Relaxed point defects in Rb2Hg2PdI8 (C2/m)

Each is one defect in a periodic cell, named by the atoms that it adds and removes. Nearby atoms may have rearranged, and its site needn't be the most stable one. Unless it was free, the lattice is the bulk crystal's, which may come from another functional.

One interstitial Ag atom (AgHg8I32Pd4Rb8, charge +1), relaxed in r2SCAN+rVV10:
53
Lattice="-3.4976 7.6956 10.2591 3.4976 7.6956 -10.2591 -9.1869 0 -10.4698" pbc="T T T"
Pd -5.671 7.694 -20.702
Hg -5.246 7.696 -16.776
I -2.91 7.745 -15.497
I -7.043 7.651 -13.497
Rb -7.328 3.804 -12.281
Rb -7.362 11.571 -12.325
Rb -0.996 7.706 -12.145
I -4.1 5.663 -11.729
I -4.134 9.677 -11.727
I -7.912 5.853 -9.162
I -7.912 9.558 -9.209
I -7.846 1.858 -9.122
I -1.484 5.685 -9.05
I -7.86 13.54 -9.096
I -1.525 9.703 -9.013
Rb -4.62 7.701 -8.643
I -5.018 3.912 -7.349
I -4.987 11.628 -7.345
I 1.414 7.699 -7.225
Hg -8.663 7.651 -6.752
Hg -2.586 4.112 -6.267
Hg -2.61 11.535 -6.157
I -9.032 3.81 -5.379
I -9.043 11.616 -5.36
I -2.642 7.592 -5.303
I -6.409 7.874 -5.348
I -0.17 3.976 -5.123
I -0.161 11.427 -5.127
Hg -0.109 7.548 -4.451
Hg -6.662 11.574 -4.174
Hg -6.697 3.674 -4.103
I -4.176 3.772 -3.223
I -10.475 7.702 -3.202
I -4.169 11.526 -3.214
Rb -4.676 7.599 -2.189
I -7.657 5.668 -1.497
I -7.607 9.684 -1.478
I -1.448 9.52 -1.373
I -1.289 1.857 -1.324
I -1.422 5.82 -1.328
I -1.315 13.513 -1.268
Pd -6.298 3.844 -0.161
Pd -0.023 7.689 -0.097
Pd -6.273 11.52 -0.14
Ag -2.801 7.776 0.655
I -4.969 5.721 1.146
I -4.98 9.686 1.258
Rb -8.161 7.695 1.648
Rb -1.852 3.785 1.816
Rb -1.825 11.556 1.831
I -2.146 7.604 3.386
I -6.1 7.583 5.057
Hg -3.846 7.664 6.499

One interstitial Ag atom (AgHg8I32Pd4Rb8, charge +3), relaxed in r2SCAN+rVV10:
53
Lattice="-3.4976 7.6956 10.2591 3.4976 7.6956 -10.2591 -9.1869 0 -10.4698" pbc="T T T"
Hg -5.153 7.636 -17.019
I -3.037 7.799 -15.357
I -7.615 7.613 -12.66
Rb -7.357 3.784 -12.273
Rb -7.288 11.598 -12.334
Rb -0.987 7.82 -12.172
I -4.076 5.68 -11.857
I -4.117 9.712 -11.702
Pd -2.877 3.871 -10.353
I -7.702 9.611 -9.273
I -7.747 5.8 -9.172
I -7.87 1.833 -9.098
I -1.53 5.741 -9.08
I -7.94 13.526 -9.055
I -1.488 9.72 -9.002
Rb -4.611 7.663 -8.613
I -5.091 3.971 -7.286
I -5.049 11.575 -7.311
I 1.336 7.777 -6.763
Hg -2.351 11.511 -6.788
Hg -2.563 4.237 -6.443
Hg -8.991 8.063 -6.153
I -9.013 11.356 -5.4
I -9.006 3.778 -5.309
I -6.453 7.831 -5.277
Ag -4.464 13.442 -5.26
I -2.724 7.758 -5.201
I -0.241 4.115 -5.056
I -0.205 11.684 -5.098
Hg -6.609 3.898 -4.171
Hg -0.286 7.18 -4.213
Hg -6.78 11.048 -3.884
I -10.585 7.644 -3.655
I -4.139 3.872 -3.181
I -4.181 11.502 -3.193
Rb -4.596 7.712 -1.912
I -7.656 5.697 -1.455
I -1.271 1.844 -1.354
I -7.711 9.679 -1.372
I -1.467 9.61 -1.256
I -1.317 13.563 -1.336
I -1.526 5.802 -1.153
Pd -12.666 7.702 -0.216
Pd -6.295 3.875 -0.14
Pd -0.021 7.702 0.028
I -5.015 5.744 1.245
I -5.142 9.747 1.359
Rb -8.187 7.683 1.688
Rb -1.772 3.756 1.906
Rb -1.907 11.606 1.851
I -1.628 7.766 2.246
I -6.1 7.872 4.939
Hg -3.965 6.831 6.267

One interstitial Ag atom (AgHg8I32Pd4Rb8, charge -1), relaxed in r2SCAN+rVV10:
53
Lattice="-3.4976 7.6956 10.2591 3.4976 7.6956 -10.2591 -9.1869 0 -10.4698" pbc="T T T"
Hg -5.464 7.733 -16.755
I -3.083 7.815 -15.534
I -7.106 7.703 -13.584
Rb -7.358 11.666 -12.295
Rb -7.395 3.993 -12.212
Rb -1.09 7.667 -12.171
I -4.249 9.775 -11.726
I -4.241 5.788 -11.622
Pd -2.876 3.91 -10.379
I -7.894 9.662 -9.229
I -1.508 9.723 -9.175
I -7.922 1.935 -9.126
I -7.937 6.003 -9.052
I -7.972 13.655 -9.084
I -1.517 5.722 -9.018
Rb -4.667 7.852 -8.564
I -5.092 11.885 -7.501
I -4.989 3.837 -7.301
I 1.201 7.837 -7.147
Ag -2.539 12.815 -6.478
Hg -2.461 3.756 -6.362
Hg -9.01 7.957 -6.108
Hg -2.623 10.018 -5.762
I -8.978 4.037 -5.292
I -6.463 8.004 -5.287
I -9.067 11.625 -5.348
I -0.06 3.632 -5.16
I -2.794 6.774 -5.106
I 0.027 12.079 -5.092
Hg -6.398 11.771 -4.903
Hg -6.546 3.77 -4.277
Hg -0.468 7.369 -3.873
I -10.51 7.937 -3.248
I -4.173 3.541 -3.117
I -4.351 11.787 -3.136
Rb -4.613 7.891 -1.951
I -7.648 5.775 -1.499
I -1.329 9.577 -1.534
I -1.341 1.928 -1.373
I -7.752 9.797 -1.44
I -1.353 13.617 -1.348
I -1.442 5.887 -1.213
Pd -6.357 3.905 -0.167
Pd -0.068 0.089 0.002
Pd -0.077 7.795 0.004
I -4.983 5.749 1.133
I -5.057 9.724 1.204
Rb -8.214 7.798 1.603
Rb -1.845 3.846 1.836
Rb -1.853 11.551 1.772
I -2.14 7.863 3.03
I -6.192 7.743 5.011
Hg -3.703 7.136 6.128

One interstitial Ag atom (AgHg8I32Pd4Rb8, atomic moments summing to 0.7 μB), loosely relaxed in r2SCAN+rVV10:
53
Lattice="-3.4976 7.6956 10.2591 3.4976 7.6956 -10.2591 -9.1869 0 -10.4698" pbc="T T T"
Hg -5.42 7.782 -16.772
I -3.048 7.777 -15.548
I -7.01 7.669 -13.505
Rb -7.358 11.58 -12.262
Rb -7.379 3.949 -12.197
Rb -1.08 7.771 -12.177
I -4.143 5.714 -11.789
I -4.184 9.745 -11.696
I -7.908 9.6 -9.173
I -7.92 1.92 -9.13
I -1.552 5.736 -9.075
I -7.958 13.635 -9.095
I -7.992 5.929 -9.037
I -1.578 9.723 -9.021
Rb -4.761 7.682 -8.705
I -5.067 11.808 -7.428
I -5.002 3.926 -7.33
I 1.243 7.818 -7.144
Hg -2.452 3.869 -6.51
Ag -2.635 13.052 -6.517
Hg -9.029 7.977 -6.064
Hg -2.638 10.232 -5.979
I -9.001 3.98 -5.302
I -6.467 7.874 -5.299
I -9.108 11.519 -5.34
I -2.687 7.215 -5.189
I -0.169 3.855 -5.121
I -0.105 11.951 -5.147
Hg -6.49 11.594 -4.775
Hg -6.567 3.877 -4.266
Hg -0.398 7.434 -3.705
I -4.153 3.785 -3.171
I -10.526 7.834 -3.23
I -4.276 11.54 -3.233
Rb -4.605 7.798 -1.953
I -7.638 5.724 -1.484
I -7.71 9.752 -1.484
I -1.356 1.927 -1.357
I -1.339 9.565 -1.439
I -1.342 13.611 -1.366
I -1.405 5.862 -1.25
Pd -6.338 11.574 -0.179
Pd -6.35 3.892 -0.111
Pd -0.066 0.078 -0.002
Pd -0.079 7.749 0.032
I -4.945 5.74 1.153
I -5.057 9.731 1.229
Rb -8.246 7.796 1.611
Rb -1.829 3.814 1.832
Rb -1.852 11.576 1.798
I -2.183 7.872 3.128
I -6.151 7.874 5.055
Hg -3.727 7.117 6.156

One interstitial Ag atom (AgHg8I32Pd4Rb8, charge +2, atomic moments summing to 0.8 μB), relaxed in r2SCAN+rVV10:
53
Lattice="-3.4976 7.6956 10.2591 3.4976 7.6956 -10.2591 -9.1869 0 -10.4698" pbc="T T T"
Hg -5.228 7.697 -16.83
I -2.943 7.821 -15.468
I -7.153 7.64 -13.355
Rb -7.314 3.788 -12.319
Rb -7.376 11.594 -12.342
Rb -0.998 7.674 -12.151
I -4.092 5.649 -11.732
I -4.188 9.679 -11.674
I -7.899 5.869 -9.183
I -7.929 9.56 -9.249
I -7.835 1.868 -9.12
I -1.484 5.677 -9.042
I -1.514 9.698 -9.028
I -7.868 13.559 -9.046
Rb -4.639 7.667 -8.603
I -4.824 11.65 -7.586
I -4.989 3.983 -7.272
I 1.4 7.728 -7.17
Hg -8.659 7.675 -6.746
Hg -2.572 11.549 -6.177
Hg -2.604 4.226 -6.141
I -9.03 3.859 -5.383
I -6.426 8.013 -5.35
I -9.059 11.617 -5.392
I -2.645 7.575 -5.313
I -0.167 3.967 -5.099
I -0.149 11.392 -5.108
Hg -0.101 7.462 -4.475
Hg -6.698 3.552 -4.159
Hg -6.753 11.466 -4.087
I -10.485 7.689 -3.264
I -4.202 11.466 -3.311
I -4.262 3.721 -3.084
Rb -4.694 7.563 -2.232
I -7.708 5.67 -1.479
I -7.605 9.675 -1.457
I -1.478 9.507 -1.393
I -1.284 1.836 -1.338
I -1.426 5.802 -1.325
I -1.299 13.52 -1.28
Pd -12.654 7.696 -0.181
Pd 0.014 7.685 -0.164
Pd -6.338 3.864 -0.113
Pd -6.234 11.503 -0.147
Ag -2.72 7.879 0.647
I -4.926 5.749 1.136
I -4.965 9.669 1.295
Rb -8.114 7.727 1.68
Rb -1.813 3.78 1.832
Rb -1.803 11.591 1.829
I -2.136 7.57 3.349
I -6.096 7.553 5.016
Hg -3.863 7.644 6.469

One interstitial Ag atom (AgHg8I32Pd4Rb8, charge +2, atomic moments summing to 0.8 μB), relaxed in HSE06:
53
Lattice="-3.4976 7.6956 10.2591 3.4976 7.6956 -10.2591 -9.1869 0 -10.4698" pbc="T T T"
Hg -5.254 7.701 -16.833
I -2.971 7.831 -15.487
I -7.048 7.644 -13.492
Rb -7.336 3.809 -12.29
Rb -7.401 11.584 -12.311
Rb -0.965 7.643 -12.172
I -4.028 5.647 -11.781
I -4.269 9.678 -11.596
Pd -9.162 0.007 -10.438
Pd -2.911 11.539 -10.278
I -7.899 5.867 -9.185
I -7.904 9.552 -9.215
I -7.867 1.873 -9.128
I -1.469 9.67 -9.085
I -7.865 13.586 -9.052
I -1.515 5.641 -9.028
Rb -4.622 7.571 -8.632
I -4.584 11.601 -7.963
I 1.394 7.694 -7.198
I -4.996 3.92 -7.129
Hg -8.668 7.682 -6.803
Hg -2.531 4.157 -6.226
Hg -2.56 11.597 -6.185
I -6.416 7.988 -5.427
I -9.079 11.615 -5.374
I -9.049 3.848 -5.323
I -2.599 7.569 -5.293
I -0.134 11.413 -5.155
I -0.159 3.959 -5.094
Hg -0.096 7.522 -4.417
Hg -6.704 3.581 -4.159
Hg -6.811 11.465 -4.027
I -4.184 11.48 -3.551
I -10.46 7.705 -3.263
I -4.387 3.744 -2.889
Rb -4.693 7.577 -2.262
I -7.56 9.694 -1.52
I -1.271 1.828 -1.344
I -7.777 5.687 -1.336
I -1.431 5.859 -1.277
I -1.432 9.529 -1.328
I -1.286 13.53 -1.264
Pd -6.258 11.505 -0.152
Pd -0.008 7.702 -0.08
Ag -2.81 7.879 0.656
I -4.932 5.726 1.136
I -5.031 9.683 1.298
Rb -8.166 7.837 1.707
Rb -1.809 3.765 1.826
Rb -1.807 11.603 1.845
I -2.143 7.561 3.364
I -6.066 7.54 5.062
Hg -3.839 7.634 6.518

One interstitial Ag atom (AgHg8I32Pd4Rb8, charge +1), relaxed in HSE06:
53
Lattice="-3.4976 7.6956 10.2591 3.4976 7.6956 -10.2591 -9.1869 0 -10.4698" pbc="T T T"
Pd -5.674 7.696 -20.701
Hg -5.254 7.698 -16.785
I -2.93 7.754 -15.528
I -7.054 7.653 -13.52
Rb -7.304 3.796 -12.282
Rb -7.351 11.585 -12.307
Rb -0.985 7.707 -12.134
I -4.082 5.654 -11.743
I -4.131 9.694 -11.715
I -7.914 5.866 -9.161
I -7.916 9.539 -9.211
I -7.861 1.844 -9.123
I -1.498 5.662 -9.052
I -7.868 13.568 -9.086
I -1.542 9.726 -9.021
Rb -4.629 7.691 -8.647
I -4.987 3.914 -7.33
I -4.972 11.642 -7.329
I 1.413 7.699 -7.183
Hg -8.662 7.661 -6.765
Hg -2.572 4.093 -6.284
Hg -2.596 11.541 -6.187
I -9.017 3.804 -5.352
I -6.413 7.874 -5.378
I -2.62 7.612 -5.299
I -9.033 11.587 -5.335
I -0.177 3.975 -5.154
I -0.171 11.429 -5.151
Hg -0.122 7.559 -4.421
Hg -6.672 11.56 -4.153
Hg -6.693 3.684 -4.091
I -4.178 3.771 -3.253
I -10.487 7.693 -3.227
I -4.183 11.499 -3.242
Rb -4.701 7.603 -2.238
I -7.64 5.654 -1.506
I -7.606 9.697 -1.466
I -1.275 1.839 -1.329
I -1.413 5.838 -1.292
I -1.432 9.502 -1.329
I -1.299 13.53 -1.271
Pd -6.305 3.848 -0.159
Pd -0.018 7.686 -0.073
Pd -6.272 11.517 -0.148
Ag -2.823 7.772 0.662
I -4.994 5.705 1.169
I -5.016 9.683 1.271
Rb -8.148 7.695 1.636
Rb -1.857 3.76 1.809
Rb -1.831 11.594 1.828
I -2.131 7.622 3.375
I -6.085 7.581 5.072
Hg -3.851 7.659 6.508

One interstitial Ag atom (AgHg8I32Pd4Rb8, atomic moments summing to 0.9 μB), relaxed in HSE06:
53
Lattice="-3.4976 7.6956 10.2591 3.4976 7.6956 -10.2591 -9.1869 0 -10.4698" pbc="T T T"
Pd -5.69 7.696 -20.699
Hg -5.329 7.686 -16.725
I -2.962 7.741 -15.538
I -7.06 7.666 -13.465
Rb -7.349 3.828 -12.263
Rb -7.364 11.57 -12.273
Rb -1.007 7.697 -12.113
I -4.107 5.655 -11.718
I -4.132 9.702 -11.682
Pd -9.089 7.691 -10.622
I -7.794 9.663 -9.151
I -7.863 1.83 -9.13
I -7.799 5.744 -9.092
I -1.492 5.654 -9.053
I -7.878 13.585 -9.078
I -1.521 9.731 -9.005
Rb -4.642 7.68 -8.592
I -4.959 3.872 -7.326
I -4.952 11.611 -7.33
Hg -8.565 7.719 -7.074
I 1.354 7.712 -7.11
Hg -2.539 3.891 -6.28
Hg -2.557 11.586 -6.224
I -9.057 3.73 -5.315
I -2.633 7.645 -5.278
I -6.537 7.846 -5.298
I -9.073 11.638 -5.322
I -0.144 3.845 -5.17
I -0.144 11.536 -5.157
Hg -6.681 3.681 -4.168
Hg -6.672 11.553 -4.231
Hg -0.314 7.659 -4.004
I -10.494 7.685 -3.256
I -4.211 3.787 -3.23
I -4.221 11.473 -3.243
Rb -4.689 7.644 -2.223
I -7.646 5.635 -1.494
I -7.649 9.717 -1.46
I -1.467 5.763 -1.391
I -1.471 9.601 -1.44
I -1.296 1.824 -1.337
I -1.314 13.546 -1.286
Pd -6.276 11.517 -0.152
Pd -6.291 3.851 -0.142
Ag -2.625 7.73 0.591
I -4.966 5.721 1.146
I -4.973 9.658 1.186
Rb -8.144 7.691 1.624
Rb -1.806 3.808 1.785
Rb -1.801 11.554 1.792
I -2.103 7.674 3.333
I -6.123 7.601 5.083
Hg -3.855 7.649 6.48

One interstitial Ag atom (AgHg8I32Pd4Rb8, charge -1), relaxed in HSE06:
53
Lattice="-3.4976 7.6956 10.2591 3.4976 7.6956 -10.2591 -9.1869 0 -10.4698" pbc="T T T"
Hg -5.46 7.734 -16.777
I -3.108 7.812 -15.551
I -7.125 7.684 -13.604
Rb -7.35 11.66 -12.291
Rb -7.379 3.984 -12.195
Rb -1.091 7.683 -12.148
I -4.247 9.788 -11.719
I -4.245 5.773 -11.604
Pd -2.885 3.915 -10.368
I -7.909 9.647 -9.25
I -1.517 9.739 -9.196
I -7.951 1.935 -9.123
I -7.955 6.01 -9.051
I -7.995 13.678 -9.088
I -1.542 5.713 -9.01
Rb -4.675 7.848 -8.595
I -5.104 11.928 -7.461
I -4.965 3.826 -7.261
I 1.218 7.845 -7.144
Ag -2.526 12.82 -6.481
Hg -2.447 3.751 -6.378
Hg -8.998 7.986 -6.142
Hg -2.605 9.996 -5.755
I -8.963 4.034 -5.284
I -6.48 7.998 -5.313
I -9.052 11.621 -5.326
I -0.073 3.628 -5.183
I -2.778 6.748 -5.061
I 0.051 12.133 -5.1
Hg -6.396 11.754 -4.909
Hg -6.555 3.748 -4.254
Hg -0.471 7.355 -3.849
I -10.532 7.948 -3.3
I -4.178 3.513 -3.134
I -4.382 11.798 -3.136
Rb -4.617 7.898 -1.948
I -7.637 5.759 -1.516
I -1.313 9.55 -1.521
I -1.328 1.932 -1.369
I -7.751 9.814 -1.422
I -1.322 13.648 -1.357
I -1.416 5.879 -1.198
Pd -6.356 3.908 -0.182
Pd -0.071 0.102 0.005
Pd -0.061 7.78 -0.011
I -4.986 5.728 1.12
I -5.066 9.738 1.194
Rb -8.237 7.786 1.587
Rb -1.849 11.555 1.748
Rb -1.87 3.842 1.838
I -2.134 7.875 3.061
I -6.154 7.741 5.054
Hg -3.706 7.137 6.134

One interstitial Ag atom (AgHg8I32Pd4Rb8, charge +3), relaxed in HSE06:
53
Lattice="-3.4976 7.6956 10.2591 3.4976 7.6956 -10.2591 -9.1869 0 -10.4698" pbc="T T T"
Hg -5.153 7.636 -17.01
I -3.049 7.805 -15.357
I -7.647 7.622 -12.634
Rb -7.348 3.739 -12.297
Rb -7.254 11.602 -12.327
Rb -0.978 7.846 -12.15
I -4.074 5.663 -11.835
I -4.099 9.716 -11.699
Pd -2.869 3.869 -10.344
I -7.677 9.586 -9.316
I -7.746 5.807 -9.236
I -7.893 1.809 -9.087
I -1.535 5.734 -9.089
I -1.505 9.713 -9.002
I -7.983 13.531 -9.039
Rb -4.618 7.644 -8.611
I -5.089 3.986 -7.267
I -5.044 11.582 -7.287
Hg -2.359 11.501 -6.825
I 1.344 7.782 -6.68
Hg -2.563 4.216 -6.466
Hg -8.984 8.054 -6.154
I -9.003 11.311 -5.388
I -8.983 3.789 -5.297
I -6.452 7.838 -5.313
I -2.718 7.762 -5.176
Ag -4.485 13.471 -5.244
I -0.257 4.153 -5.078
I -0.255 11.691 -5.11
Hg -0.295 7.16 -4.201
Hg -6.608 3.905 -4.141
Hg -6.805 11.085 -3.842
I -10.604 7.652 -3.737
I -4.132 3.893 -3.201
I -4.199 11.498 -3.219
Rb -4.591 7.702 -1.923
I -7.625 5.685 -1.439
I -7.677 9.678 -1.363
I -1.273 13.574 -1.375
I -1.24 1.846 -1.343
I -1.477 9.609 -1.2
I -1.541 5.821 -1.122
Pd -12.674 7.698 -0.211
Pd -6.294 3.863 -0.13
Pd -0.017 7.703 0.014
I -5.018 5.725 1.238
I -5.144 9.767 1.378
Rb -8.183 7.697 1.679
Rb -1.781 3.729 1.879
Rb -1.931 11.628 1.854
I -1.569 7.765 2.206
I -6.104 7.885 4.959
Hg -3.971 6.815 6.232

One interstitial Cu atom (CuHg8I32Pd4Rb8, charge +1), relaxed in r2SCAN+rVV10:
53
Lattice="-3.4976 7.6956 10.2591 3.4976 7.6956 -10.2591 -9.1869 0 -10.4698" pbc="T T T"
Pd -5.683 7.708 -20.671
Hg -5.559 8.258 -16.425
I -3.024 7.675 -15.551
I -7.002 7.735 -13.612
Rb -7.333 3.783 -12.282
Rb -7.335 11.542 -12.31
Rb -0.952 7.748 -12.103
I -4.122 5.699 -11.778
I -4.152 9.668 -11.723
Pd -9.128 7.684 -10.535
Pd -2.871 11.544 -10.373
I -7.827 9.53 -9.169
I -7.818 13.507 -9.151
I -7.853 1.847 -9.073
I -7.868 5.827 -9.138
I -1.513 5.7 -9.049
I -1.641 9.734 -8.921
Rb -4.68 7.642 -8.574
I -4.971 3.841 -7.281
I -5.036 11.688 -7.347
I 1.318 7.748 -7.237
Hg -8.832 7.611 -6.608
Cu -7.104 13.211 -6.592
Hg -2.52 3.968 -6.261
Hg -2.582 11.939 -6.214
I -8.874 11.626 -5.458
I -8.972 3.742 -5.391
I -2.724 7.589 -5.259
I -6.527 7.686 -5.261
I -0.091 3.899 -5.18
I -0.128 11.651 -5.162
Hg -0.319 7.585 -4.114
Hg -6.673 3.958 -3.982
Hg -6.705 11.513 -3.807
I -10.476 7.687 -3.341
I -4.122 3.808 -3.175
I -4.077 11.515 -3.231
Rb -4.418 7.675 -1.902
I -7.629 5.679 -1.553
I -7.602 9.681 -1.504
I -1.268 1.832 -1.364
I -1.225 5.84 -1.434
I -1.248 9.523 -1.428
I -1.255 13.551 -1.329
Pd -6.315 11.546 -0.126
I -5.051 5.708 1.197
I -4.99 9.716 1.216
Rb -8.126 7.787 1.608
Rb -1.888 3.85 1.701
Rb -1.823 11.502 1.718
I -2.174 7.681 3.02
I -6.177 7.592 5.015
Hg -3.782 7.507 6.21

One interstitial Cu atom (CuHg8I32Pd4Rb8, charge +3), relaxed in r2SCAN+rVV10:
53
Lattice="-3.4976 7.6956 10.2591 3.4976 7.6956 -10.2591 -9.1869 0 -10.4698" pbc="T T T"
Hg -5.102 7.585 -17.068
I -3.031 7.573 -15.327
I -7.561 7.613 -12.702
Rb -7.273 11.607 -12.382
Rb -7.361 3.798 -12.269
Rb -1.002 7.774 -12.145
I -4.119 5.676 -11.809
I -4.089 9.71 -11.721
Pd -9.165 7.735 -10.484
Pd -2.872 3.878 -10.328
I -7.654 9.636 -9.299
I -7.742 5.824 -9.188
I -7.873 1.837 -9.127
I -1.525 5.736 -9.051
I -7.922 13.541 -9.135
I -1.525 9.738 -8.984
Rb -4.6 7.65 -8.617
I -5.088 3.964 -7.311
I -5.048 11.812 -7.26
I 1.377 7.798 -6.818
Hg -2.356 11.592 -6.805
Hg -2.671 4.409 -6.239
Hg -9.011 8.217 -6.188
I -9.035 11.394 -5.434
I -8.988 3.656 -5.344
I -6.47 7.908 -5.287
Cu -4.586 13.465 -5.255
I -2.686 7.697 -5.212
I -0.225 4.124 -5.081
I -0.188 11.653 -5.148
Hg -0.187 7.139 -4.288
Hg -6.644 3.865 -4.11
Hg -6.796 10.937 -3.92
I -10.631 7.658 -3.724
I -4.249 11.738 -3.317
I -4.132 3.886 -3.207
Rb -4.546 7.782 -1.898
I -7.625 5.72 -1.498
I -1.29 1.862 -1.4
I -7.699 9.714 -1.397
I -1.311 13.57 -1.388
I -1.408 9.651 -1.315
I -1.478 5.83 -1.184
Pd -6.288 3.888 -0.158
I -4.992 5.765 1.196
I -5.11 9.753 1.363
Rb -8.184 7.719 1.667
Rb -1.919 11.622 1.781
Rb -1.781 3.782 1.86
I -1.598 7.826 2.188
I -6.276 7.668 4.942
Hg -3.998 6.82 6.175
Pd -3.487 7.718 10.2

One interstitial Cu atom (CuHg8I32Pd4Rb8, charge -1), loosely relaxed in r2SCAN+rVV10:
53
Lattice="-3.4976 7.6956 10.2591 3.4976 7.6956 -10.2591 -9.1869 0 -10.4698" pbc="T T T"
Cu -5.606 7.563 -18.193
Hg -5.347 6.704 -15.814
I -2.47 8.121 -15.378
I -7.244 7.768 -13.352
Rb -7.396 11.495 -12.386
Rb -7.438 3.926 -12.323
Rb -0.944 7.759 -12.118
I -4.158 5.708 -11.854
I -4.149 9.742 -11.759
Pd -2.91 3.885 -10.379
I -7.783 13.477 -9.312
I -7.851 9.559 -9.18
I -7.852 1.835 -9.111
I -1.543 5.721 -9.117
I -7.874 5.861 -9.146
I -1.629 9.779 -9.012
Rb -4.659 7.691 -8.622
I 1.082 7.908 -7.473
I -4.935 3.998 -7.263
I -5.092 11.713 -7.233
Hg -8.768 7.628 -6.438
Hg -2.558 11.758 -6.408
Hg -2.761 4.324 -5.686
I -9.009 3.988 -5.378
I -9.062 10.946 -5.321
I -0.105 4.074 -5.185
I -6.38 7.642 -5.25
I -2.664 7.606 -5.23
I -0.178 11.59 -5.195
Hg 0.039 7.557 -4.787
Hg -6.579 3.164 -4.509
Hg -6.763 11.325 -3.969
I -10.387 7.509 -3.242
I -4.212 11.509 -3.191
I -4.318 4.021 -3.118
Rb -4.573 7.779 -1.853
I -7.704 5.752 -1.459
I -1.264 1.886 -1.411
I -1.368 9.557 -1.351
I -7.76 9.697 -1.387
I -1.3 13.556 -1.429
I -1.415 5.867 -1.285
Pd -12.597 7.702 -0.366
Pd -6.404 3.911 -0.117
Pd -0.015 7.711 -0.034
I -5.079 5.752 1.252
I -5.096 9.776 1.288
Rb -8.123 7.713 1.734
Rb -1.85 11.607 1.693
Rb -1.828 3.848 1.782
I -2.06 7.703 3.004
I -6.013 7.777 5.087
Hg -3.511 7.568 5.913

One interstitial Cu atom (CuHg8I32Pd4Rb8, atomic moments summing to 0.8 μB), relaxed in r2SCAN+rVV10:
53
Lattice="-3.4976 7.6956 10.2591 3.4976 7.6956 -10.2591 -9.1869 0 -10.4698" pbc="T T T"
Hg -5.326 7.706 -16.731
I -2.966 7.796 -15.477
I -7.153 7.703 -13.37
Rb -7.339 3.812 -12.263
Rb -7.389 11.494 -12.287
Rb -1.004 7.719 -12.098
I -4.149 5.72 -11.726
I -4.144 9.723 -11.625
Pd -9.14 7.634 -10.557
Pd -9.161 15.328 -10.432
Pd -2.872 3.9 -10.303
I -7.784 9.638 -9.202
I -7.834 1.804 -9.132
I -7.791 5.739 -9.082
I -1.514 5.777 -9.034
I -1.511 9.838 -8.962
I -7.906 13.516 -9.004
Rb -4.651 7.742 -8.565
I -5.042 4.12 -7.259
I -4.952 11.616 -7.321
Hg -8.627 7.761 -7.076
I 1.331 7.753 -7.124
Hg -2.549 3.868 -6.307
Hg -2.589 11.481 -6.116
I -9.08 3.759 -5.334
I -2.704 7.799 -5.278
I -6.6 7.973 -5.284
I -9.083 11.684 -5.31
I -0.157 4.016 -5.085
I -0.139 11.508 -5.078
Hg -6.617 3.65 -4.318
Hg -0.275 7.578 -4.207
Hg -6.677 11.6 -4.176
I -10.458 7.694 -3.385
I -4.203 3.807 -3.181
I -4.227 11.45 -3.147
Rb -4.717 7.596 -2.226
I -7.713 5.686 -1.515
I -1.411 5.686 -1.394
I -7.647 9.716 -1.377
I -1.27 1.77 -1.342
I -1.28 13.465 -1.302
I -1.784 9.417 -1.084
Pd -6.263 3.942 -0.176
Cu -2.482 7.252 0.518
I -4.82 5.872 1.013
I -5.167 9.782 1.44
Rb -8.142 7.588 1.643
Rb -1.784 3.783 1.825
Rb -1.871 11.551 1.852
I -2.174 7.72 3.072
I -6.149 7.561 5.063
Hg -3.825 7.616 6.375

One interstitial Cu atom (CuHg8I32Pd4Rb8, charge +2, atomic moments summing to 0.8 μB), relaxed in r2SCAN+rVV10:
53
Lattice="-3.4976 7.6956 10.2591 3.4976 7.6956 -10.2591 -9.1869 0 -10.4698" pbc="T T T"
Hg -5.554 8.347 -16.38
I -3.033 7.569 -15.601
I -7.015 7.633 -13.782
Rb -7.346 3.832 -12.396
Rb -7.338 11.46 -12.302
Rb -1.035 7.799 -12.124
I -4.162 5.69 -11.765
I -4.154 9.656 -11.686
Pd -9.125 7.693 -10.523
Pd -2.861 11.538 -10.34
I -7.695 1.897 -9.253
I -7.728 13.494 -9.194
I -1.551 5.717 -9.063
I -7.886 5.84 -9.115
I -7.886 9.564 -9.137
I -1.629 9.752 -8.868
Rb -4.667 7.64 -8.539
I 1.734 7.784 -7.777
I -5.022 11.61 -7.365
I -5.02 3.862 -7.298
Hg -8.709 7.695 -6.717
Cu -7.039 13.08 -6.682
Hg -2.559 4.055 -6.321
Hg -2.663 12.094 -6.1
I -8.846 11.579 -5.481
I -8.975 3.657 -5.385
I -2.711 7.731 -5.28
I -0.123 4.072 -5.217
I -6.528 7.676 -5.187
I -0.143 11.762 -5.131
Hg -0.424 7.367 -3.985
Hg -6.678 3.913 -3.926
Hg -6.718 11.494 -3.764
I -4.099 3.773 -3.219
I -4.079 11.545 -3.249
I -10.831 7.628 -2.764
Rb -4.439 7.726 -1.907
I -7.585 5.66 -1.567
I -7.601 9.661 -1.498
I -1.219 5.843 -1.41
I -1.218 9.526 -1.436
I -1.334 1.897 -1.338
I -1.397 13.544 -1.251
Pd -12.646 7.718 -0.216
Pd -6.339 11.551 -0.123
I -5.039 5.703 1.229
I -5.016 9.733 1.238
Rb -1.893 3.861 1.71
Rb -8.052 7.758 1.698
Rb -1.836 11.487 1.769
I -2.168 7.799 3.276
I -6.187 7.588 5.01
Hg -3.672 7.211 5.959
